Relaxed structures: Pnma Ni2Si(101) on P63/mmc WS2(0001)

3 cells of Ni2Si(101) on 11 of WS2(0001), with [10-1] along [5-4-10]; the film is strained by +4.0% and −3.1% in the plane and −0.1% along its normal. The learned potential PET-MAD placed the film on the substrate, for up to three pairs of terminations. DFT then relaxed up to 6 Å on each side of the interface, with the rest of the substrate held and the rest of the film rigid, and the same atoms of each slab alone.

The strained slab of Pnma Ni2Si(101) alone (72 Ni and 36 Si atoms), relaxed in r2SCAN+rVV10:
108
Lattice="-1.5837 8.2292 0 -11.0859 -2.7431 0 0 0 25.6" pbc="T T F"
Si -10.175 5.454 7.128
Si -6.479 6.376 7.129
Si -2.777 7.283 7.129
Ni -11.735 3.789 7.335
Ni -8.044 4.707 7.333
Ni -4.345 5.619 7.335
Ni -9.455 2.042 7.508
Ni -5.765 2.902 7.535
Ni -2.072 3.854 7.514
Ni -10.715 -2.049 7.606
Ni -7.03 -1.136 7.602
Ni -3.316 -0.223 7.6
Si -9.186 -0.146 7.73
Si -5.478 0.717 7.681
Si -1.795 1.666 7.716
Si -11.415 1.984 8.673
Si -7.723 2.915 8.689
Si -4.032 3.816 8.679
Ni -9.858 4.02 8.972
Ni -6.161 4.928 8.96
Ni -2.465 5.845 8.968
Ni -7.378 0.694 9.146
Ni -3.725 1.589 9.147
Ni -11.101 -0.242 9.161
Ni -8.854 -1.718 9.344
Ni -5.157 -0.809 9.345
Ni -1.465 0.109 9.346
Si -11.999 4.786 9.509
Si -8.301 5.701 9.505
Si -4.606 6.613 9.507
Ni -9.5 1.773 9.973
Ni -5.811 2.7 10.002
Ni -2.116 3.602 9.977
Ni -11.645 2.918 10.767
Ni -7.953 3.84 10.778
Ni -4.256 4.75 10.771
Si -9.135 -0.177 10.987
Si -5.44 0.737 10.982
Si -1.745 1.652 10.988
Ni -10.708 -1.893 11.174
Ni -7.014 -0.978 11.17
Ni -3.317 -0.063 11.172
Ni -10.123 4.97 11.289
Ni -6.425 5.887 11.287
Ni -2.73 6.797 11.289
Ni -11.232 0.565 11.603
Ni -7.54 1.478 11.603
Ni -3.84 2.393 11.604
Si -9.684 2.791 11.961
Si -5.989 3.718 11.976
Si -2.291 4.622 11.963
Si -11.989 4.613 12.665
Si -8.294 5.527 12.665
Si -4.599 6.442 12.665
Ni -8.827 -1.453 12.954
Ni -5.131 -0.538 12.954
Ni -1.436 0.376 12.954
Ni -9.381 1.01 13.347
Ni -5.685 1.925 13.347
Ni -11.548 2.371 13.276
Ni -1.99 2.839 13.347
Ni -7.853 3.286 13.276
Ni -4.158 4.2 13.276
Si -10.945 -0.724 13.53
Si -7.25 0.19 13.53
Si -3.555 1.105 13.53
Ni -10.023 4.45 13.861
Ni -6.328 5.364 13.861
Ni -2.633 6.278 13.861
Ni -12.15 5.6 14.722
Ni -8.454 6.515 14.722
Ni -4.759 7.429 14.722
Si -9.647 2.522 15.072
Si -5.951 3.437 15.072
Si -2.256 4.351 15.072
Ni -9.053 -0.552 15.219
Ni -5.358 0.362 15.219
Ni -1.662 1.276 15.219
Ni -11.218 0.786 15.256
Ni -7.523 1.7 15.256
Ni -3.827 2.615 15.256
Ni -11.767 3.3 15.523
Ni -8.072 4.214 15.523
Ni -4.376 5.129 15.523
Si -10.19 5.476 15.994
Si -6.494 6.391 15.994
Si -2.799 7.305 15.994
Si -10.881 -1.117 16.573
Si -7.186 -0.203 16.573
Si -3.49 0.711 16.573
Ni -9.335 1.184 17.012
Ni -5.639 2.098 17.012
Ni -1.944 3.013 17.012
Ni -9.871 3.627 17.222
Ni -6.175 4.541 17.222
Ni -2.48 5.455 17.222
Ni -12.023 4.951 17.312
Ni -8.328 5.865 17.312
Ni -4.632 6.78 17.312
Si -11.452 2.017 17.471
Si -7.757 2.931 17.471
Si -4.061 3.846 17.471
Ni -8.912 -1.173 17.715
Ni -5.217 -0.258 17.715
Ni -1.522 0.656 17.715
Ni -11.035 0.01 18.398
Ni -7.34 0.924 18.398
Ni -3.645 1.839 18.398
